Relaxed structures from a DFT study of interstitial H in amorphous In-Ga-Zn oxide (In:Ga:Zn = 1:2:1)

They can include metastable forms and reference structures, such as a clean host or a free molecule. Learned potentials proposed many of the starting structures, and made any amorphous part.

A periodic cell (Ga36HIn18O99Zn18, charge -1), relaxed in r2SCAN:
172
Lattice="12.8074 0 0 0 12.8074 0 0 0 12.8074" pbc="T T T"
O 10.157 0.19 0.18
Ga 12.577 8.367 0.153
O 4.167 8.491 0.206
O 8.505 2.673 0.317
Ga 1.598 5.537 0.331
Zn 5.955 9.509 0.452
O 11.476 9.882 0.488
O 2.703 1.765 0.621
O 5.615 11.441 0.603
Ga 8.413 12.301 0.563
O 0.376 12.526 0.634
O 6.989 6.569 0.722
In 4.75 6.407 0.817
O 8.552 10.439 0.758
Ga 11.261 5.48 0.893
O 5.606 1.748 1.18
O 11.403 7.319 1.253
Zn 11.802 1.149 1.401
O 1.121 9.176 1.367
Ga 1.986 0.325 1.519
In 4.056 3.12 1.536
O 0.165 5.062 1.521
O 2.745 6.312 1.632
O 9.716 5.034 1.814
Ga 9.151 3.249 1.927
Zn 8.256 6.308 2.046
In 12.498 10.814 2.003
O 5.267 4.76 2.061
O 7.904 0.12 2.179
O 6.571 8.962 2.225
In 5.709 12.671 2.333
Ga 8.253 9.611 2.405
O 10.699 2.447 2.466
O 3.473 12.624 2.529
O 0.674 1.309 2.611
In 2.392 8.017 2.711
O 11.324 12.395 2.847
O 9.121 7.943 2.92
Ga 10.988 7.84 2.962
O 3.384 9.72 3.242
O 7.96 3.038 3.286
O 3.039 3.044 3.38
Zn 0.465 5.508 3.392
Zn 9.474 12.62 3.354
O 11.619 9.449 3.514
O 1.024 11.525 3.495
Ga 5.613 5.524 3.671
O 4.601 7.125 3.65
Ga 1.376 2.467 3.847
O 9.047 10.628 3.765
Ga 2.828 11.403 3.788
O 7.439 5.834 3.871
O 6.243 11.092 3.913
In 5.284 9.161 3.957
Ga 11.266 3.004 4.126
O 11.723 6.612 4.147
Ga 12.665 0.071 4.184
O 5.811 1.053 4.187
O 0.146 3.783 4.206
O 1.686 6.758 4.389
Ga 7.504 1.718 4.496
Zn 8.234 4.301 4.786
Zn 8.246 7.364 4.771
O 11.502 1.401 4.925
O 8.806 0.556 5.044
O 10.152 4.202 5.027
Ga 10.779 10.138 5.017
O 1.289 1.105 5.145
In 4.121 2.287 5.091
O 4.779 4.724 5.137
Zn 3.446 6.215 5.084
O 7.032 8.737 5.222
Ga 7.764 10.504 5.161
O 3.646 12.092 5.257
Zn 5.524 12.224 5.373
Ga 10.858 5.774 5.599
O 11.826 11.581 5.636
O 7.176 3.041 5.877
O 1.511 9.346 5.905
O 4.572 9.355 6.045
O 9.6 7.01 6.081
In 0.439 7.51 6.069
O 9.312 9.928 6.178
O 11.675 8.951 6.382
In 10.508 0.641 6.541
O 6.941 11.507 6.468
O 12.288 5.699 6.717
O 3.9 6.982 6.829
Ga 0.203 10.459 6.788
O 6.846 6.135 6.946
Ga 2.998 8.745 6.915
Ga 1.098 0.83 6.964
In 5.987 8.059 7.032
Zn 3.3 11.587 7.023
In 5.734 4.349 7.05
O 1.385 11.838 7.168
H 5.079 1.701 7.299
Ga 9.834 8.497 7.258
O 12.277 1.133 7.727
Zn 7.588 2.33 7.675
O 9.6 2.256 7.667
O 2.509 1.535 7.881
O 1.658 7.556 7.903
Ga 7.862 11.935 7.946
O 5.268 2.35 7.992
O 1.791 4.727 7.998
O 9.67 12.164 7.973
O 8.053 8.072 8.207
O 4.751 12.161 8.247
Zn 3.059 3.307 8.274
Ga 2.988 6.178 8.285
O 3.176 10.007 8.294
Ga 0.028 4.979 8.356
Ga 8.033 6.092 8.413
O 7.407 4.119 8.545
O 4.388 4.868 8.595
Zn 10.078 3.76 8.742
O 9.832 5.679 8.662
O 0.15 10.044 8.687
O 7.483 0.754 8.834
O 5.404 8.69 8.924
O 10.369 8.748 9.014
Ga 5.069 10.522 9.062
Zn 9.416 0.982 9.192
In 3.707 0.781 9.437
O 12 3.591 9.43
Ga 1.813 10.506 9.443
O 7.089 10.959 9.373
Zn 12.409 1.501 9.561
O 12.487 6.251 9.581
In 8.185 9.262 10.005
Ga 11.582 9.894 9.965
O 3.092 6.66 10.104
O 2.223 12.155 10.087
O 3.393 2.831 10.22
In 10.605 6.883 10.299
In 1.132 7.504 10.281
Ga 7.622 4.024 10.399
O 7.717 5.889 10.361
Zn 6.653 12.733 10.388
O 9.168 3.047 10.472
O 10.691 0.881 10.556
In 4.453 4.609 10.765
In 4.474 8.225 10.829
O 2.061 9.293 10.849
O 4.588 10.428 10.845
O 9.911 10.633 10.829
O 12.44 11.393 10.966
O 4.933 0.439 11.093
O 0.735 1.313 11.072
O 12.009 8.448 11.091
Ga 12.002 4.043 11.297
O 6.247 3.363 11.409
O 9.108 7.888 11.487
O 6.647 8.734 11.492
Ga 10.856 12.096 11.525
O 5.315 6.331 11.558
Ga 1.122 12.363 11.633
O 0.933 4.441 11.688
In 2.043 2.73 11.776
Ga 7.279 6.994 11.79
Ga 9.86 2.032 11.938
O 10.957 5.452 11.873
O 7.633 0.468 11.972
Ga 4.378 11.797 12.086
O 1.035 7.115 12.368
O 11.413 2.794 12.543
Zn 9.825 9.384 12.507
Ga 6.776 2.04 12.645
O 3.36 4.441 12.698
O 2.636 11.648 12.735
Zn 2.511 9.613 12.782

A periodic cell (Ga36HIn18O99Zn18, charge -1), relaxed in HSE06:
172
Lattice="12.8074 0 0 0 12.8074 0 0 0 12.8074" pbc="T T T"
O 10.158 0.19 0.162
Ga 12.575 8.373 0.158
O 4.169 8.465 0.18
O 8.528 2.655 0.318
Ga 1.588 5.549 0.334
Zn 5.929 9.493 0.463
O 11.491 9.886 0.497
O 2.696 1.777 0.637
O 5.597 11.429 0.599
Ga 8.423 12.293 0.554
O 0.385 12.518 0.645
O 6.98 6.559 0.712
In 4.745 6.375 0.787
O 8.562 10.435 0.762
Ga 11.258 5.5 0.884
O 5.608 1.749 1.174
O 11.391 7.332 1.252
Zn 11.805 1.112 1.435
O 1.127 9.161 1.375
Ga 1.994 0.32 1.515
In 4.064 3.115 1.542
O 0.157 5.091 1.521
O 2.753 6.322 1.609
O 9.709 5.036 1.782
Ga 9.178 3.248 1.919
Zn 8.243 6.304 2.049
In 12.502 10.805 2.014
O 5.25 4.768 2.074
O 7.901 0.1 2.165
O 6.567 8.958 2.23
In 5.712 12.662 2.318
Ga 8.242 9.614 2.405
O 10.729 2.464 2.459
O 3.475 12.597 2.516
O 0.689 1.285 2.627
In 2.396 8.007 2.704
O 9.113 7.942 2.919
O 11.325 12.383 2.855
Ga 10.977 7.842 2.96
O 3.385 9.697 3.243
O 7.989 3.031 3.274
O 3.052 3.017 3.378
Zn 0.456 5.503 3.403
Zn 9.461 12.599 3.364
O 11.597 9.45 3.511
O 1.024 11.508 3.499
Ga 5.605 5.532 3.681
O 4.599 7.129 3.669
O 9.027 10.619 3.77
Ga 2.829 11.383 3.774
Ga 1.391 2.445 3.854
O 7.432 5.83 3.877
O 6.239 11.074 3.904
In 5.279 9.157 3.964
Ga 11.285 2.998 4.128
O 11.713 6.612 4.139
Ga 12.671 0.056 4.193
O 5.829 1.043 4.159
O 0.166 3.767 4.199
O 1.684 6.772 4.382
Ga 7.505 1.724 4.485
Zn 8.25 4.292 4.772
Zn 8.245 7.368 4.769
O 11.506 1.393 4.924
O 8.817 0.582 5.038
O 10.173 4.207 5.013
Ga 10.789 10.126 5.031
In 4.135 2.283 5.093
Zn 3.449 6.236 5.101
O 1.282 1.097 5.159
O 4.785 4.747 5.157
O 7.022 8.73 5.234
Ga 7.758 10.489 5.166
O 3.65 12.05 5.245
Zn 5.526 12.225 5.344
Ga 10.865 5.779 5.596
O 11.834 11.569 5.637
O 7.173 3.048 5.862
O 1.509 9.349 5.915
O 4.562 9.329 6.048
O 9.598 7 6.085
In 0.443 7.518 6.069
O 9.314 9.908 6.17
O 11.678 8.938 6.375
In 10.507 0.667 6.541
O 6.946 11.518 6.453
O 12.295 5.707 6.713
Ga 0.206 10.463 6.786
O 3.902 6.978 6.855
Ga 2.989 8.737 6.928
Ga 1.095 0.828 6.976
O 6.831 6.149 6.983
In 5.975 8.059 7.036
Zn 3.295 11.568 7.013
In 5.725 4.373 7.067
O 1.387 11.84 7.182
H 5.043 1.769 7.283
Ga 9.833 8.488 7.261
O 12.273 1.13 7.732
O 9.609 2.277 7.663
Zn 7.6 2.355 7.657
O 2.48 1.547 7.916
O 1.65 7.547 7.877
Ga 7.845 11.947 7.94
O 9.648 12.19 7.946
O 5.247 2.403 7.979
O 1.809 4.738 8.024
O 8.06 8.073 8.222
Zn 3.075 3.311 8.3
Ga 2.995 6.19 8.313
O 3.161 9.995 8.306
O 4.729 12.152 8.257
Ga 0.049 5.008 8.356
Ga 8.033 6.103 8.431
O 7.409 4.128 8.547
O 4.397 4.887 8.647
O 9.829 5.69 8.681
O 0.128 10.062 8.676
O 7.47 0.77 8.814
Zn 10.095 3.771 8.756
O 5.418 8.707 8.915
O 10.374 8.748 9.008
Ga 5.046 10.522 9.071
Zn 9.406 0.994 9.174
In 3.669 0.756 9.441
O 12.02 3.618 9.428
Ga 1.788 10.516 9.434
O 7.091 10.965 9.37
Zn 12.412 1.513 9.568
O 12.501 6.274 9.583
In 8.177 9.266 10
Ga 11.579 9.894 9.966
O 3.085 6.758 10.093
O 2.206 12.152 10.089
O 3.405 2.807 10.243
In 10.613 6.899 10.294
In 1.127 7.53 10.295
Ga 7.639 4.021 10.393
O 7.715 5.881 10.371
Zn 6.648 12.75 10.376
O 10.679 0.888 10.543
O 9.177 3.049 10.469
In 4.505 4.542 10.788
In 4.524 8.2 10.821
O 4.56 10.394 10.848
O 9.906 10.636 10.82
O 1.947 9.346 10.869
O 12.426 11.406 10.96
O 4.914 0.403 11.068
O 0.75 1.311 11.076
O 11.981 8.453 11.1
Ga 12.023 4.069 11.291
O 6.279 3.341 11.408
O 5.312 6.296 11.546
O 9.103 7.896 11.471
O 6.648 8.717 11.483
Ga 10.845 12.105 11.502
Ga 1.113 12.356 11.638
O 0.955 4.435 11.708
In 2.049 2.722 11.787
Ga 7.297 6.992 11.792
Ga 9.884 2.044 11.929
O 10.979 5.473 11.864
O 7.617 0.453 11.978
Ga 4.369 11.779 12.077
O 1.019 7.117 12.366
O 11.425 2.816 12.514
Zn 9.84 9.394 12.497
Ga 6.802 2.031 12.661
O 3.392 4.426 12.7
O 2.633 11.652 12.728
Zn 2.508 9.602 12.763

A periodic cell (Ga36In18O99Zn18), relaxed in r2SCAN:
171
Lattice="12.8074 0 0 0 12.8074 0 0 0 12.8074" pbc="T T T"
O 10.084 0.16 0.168
Ga 12.546 8.338 0.183
O 4.139 8.481 0.239
O 8.508 2.66 0.321
Ga 1.583 5.491 0.348
Zn 5.936 9.488 0.467
O 11.427 9.832 0.529
O 5.604 11.424 0.606
Ga 8.341 12.277 0.559
O 2.648 1.79 0.677
O 6.973 6.551 0.731
O 0.338 12.515 0.665
In 4.726 6.4 0.823
O 8.509 10.416 0.76
Ga 11.27 5.446 0.897
O 5.587 1.732 1.226
O 11.4 7.273 1.285
Zn 11.818 1.141 1.413
O 1.096 9.162 1.378
Ga 1.983 0.287 1.524
O 0.162 5.004 1.54
In 4.031 3.099 1.554
O 2.733 6.278 1.65
O 9.721 5.013 1.818
Ga 9.196 3.226 1.915
Zn 8.276 6.297 2.023
In 12.469 10.789 2.017
O 5.242 4.731 2.061
O 7.86 0.103 2.196
O 6.549 8.95 2.244
In 5.665 12.631 2.348
Ga 8.24 9.578 2.407
O 10.743 2.444 2.477
O 3.466 12.59 2.547
O 0.703 1.268 2.666
In 2.368 8.007 2.701
O 9.112 7.918 2.93
O 11.314 12.382 2.851
Ga 10.98 7.805 2.985
O 7.974 2.989 3.247
O 3.358 9.705 3.272
Zn 9.465 12.556 3.323
Zn 0.458 5.467 3.408
O 3.136 2.891 3.524
O 11.604 9.42 3.527
O 1 11.49 3.523
Ga 5.64 5.561 3.624
O 4.607 7.124 3.652
O 9.021 10.597 3.767
Ga 2.803 11.391 3.822
Ga 1.42 2.381 3.934
O 7.453 5.819 3.863
O 6.206 11.111 3.925
In 5.266 9.165 3.964
Ga 12.65 0.041 4.205
O 5.795 1.059 4.249
Ga 11.307 2.978 4.151
O 0.205 3.733 4.237
O 11.726 6.584 4.179
Ga 7.555 1.654 4.439
O 1.69 6.729 4.38
Zn 8.24 4.263 4.736
Zn 8.232 7.357 4.787
O 11.487 1.368 4.95
O 8.786 0.464 5.039
In 4.515 2.531 5.012
O 10.154 4.177 5.014
Ga 10.767 10.105 5.025
O 4.812 4.713 5.066
Zn 3.457 6.246 5.08
O 1.28 1.054 5.225
O 7.013 8.738 5.228
Ga 7.76 10.504 5.179
O 3.606 12.125 5.287
Zn 5.47 12.172 5.421
Ga 10.837 5.748 5.625
O 11.797 11.552 5.656
O 7.113 3.004 5.776
O 1.489 9.309 5.903
O 9.583 6.993 6.101
In 0.424 7.465 6.055
O 4.528 9.338 6.052
O 9.303 9.919 6.188
O 11.657 8.914 6.386
O 6.88 11.455 6.492
In 10.475 0.564 6.551
O 12.278 5.653 6.73
O 3.945 6.918 6.842
Ga 0.174 10.396 6.805
O 6.867 6.167 6.948
Ga 2.969 8.698 6.926
Ga 1.004 0.743 7.017
O 4.532 2.706 7.016
Zn 3.263 11.521 7.026
In 5.681 4.477 7.117
In 5.982 8.098 7.053
O 1.356 11.764 7.201
Ga 9.83 8.49 7.273
Zn 7.667 2.372 7.52
O 9.616 2.267 7.626
O 12.175 0.996 7.773
O 1.671 7.51 7.864
O 1.814 4.714 8.019
Ga 7.736 11.989 7.973
O 9.538 12.194 8.013
O 2.195 1.525 8.126
Zn 3.038 3.249 8.207
O 8.033 8.097 8.227
Ga 2.999 6.162 8.331
O 3.15 9.955 8.319
O 4.662 12.164 8.284
Ga 0.05 4.953 8.367
Ga 8.019 6.129 8.433
O 7.297 4.031 8.517
Zn 10.106 3.74 8.748
O 4.43 4.934 8.725
O 9.789 5.644 8.681
O 0.109 9.973 8.705
O 7.332 0.865 8.757
O 5.412 8.71 8.95
O 10.362 8.7 9.026
Ga 5.024 10.531 9.107
Zn 9.319 1.04 9.188
O 12.006 3.559 9.433
O 7.012 11.021 9.423
In 3.509 0.683 9.479
Ga 1.766 10.423 9.455
Zn 12.406 1.453 9.575
O 12.468 6.233 9.574
In 8.124 9.289 10.025
Ga 11.548 9.848 9.99
O 3.052 6.702 10.133
O 2.122 12.055 10.142
O 3.444 2.787 10.19
O 7.641 5.847 10.333
In 10.584 6.853 10.314
In 1.093 7.463 10.337
Zn 6.556 0.032 10.371
O 9.132 3.003 10.441
Ga 7.584 3.976 10.362
O 10.627 0.856 10.535
In 4.471 4.566 10.806
In 4.45 8.208 10.847
O 9.839 10.579 10.831
O 1.982 9.267 10.9
O 4.514 10.398 10.878
O 12.352 11.361 10.995
O 4.819 0.418 11.095
O 0.729 1.281 11.098
O 11.963 8.408 11.129
Ga 12.009 3.998 11.307
O 6.242 3.335 11.434
O 9.061 7.845 11.485
O 6.614 8.717 11.507
Ga 10.755 12.072 11.497
O 5.289 6.32 11.583
In 2.075 2.693 11.747
O 0.94 4.397 11.693
Ga 1.038 12.318 11.668
Ga 7.25 6.966 11.787
Ga 9.838 1.998 11.931
O 10.961 5.41 11.878
O 7.559 0.469 11.977
Ga 4.342 11.773 12.114
O 0.993 7.068 12.411
O 11.394 2.749 12.541
Zn 9.788 9.342 12.516
Ga 6.772 2.047 12.701
O 3.353 4.403 12.711
Zn 2.486 9.607 12.798
O 2.6 11.657 12.786
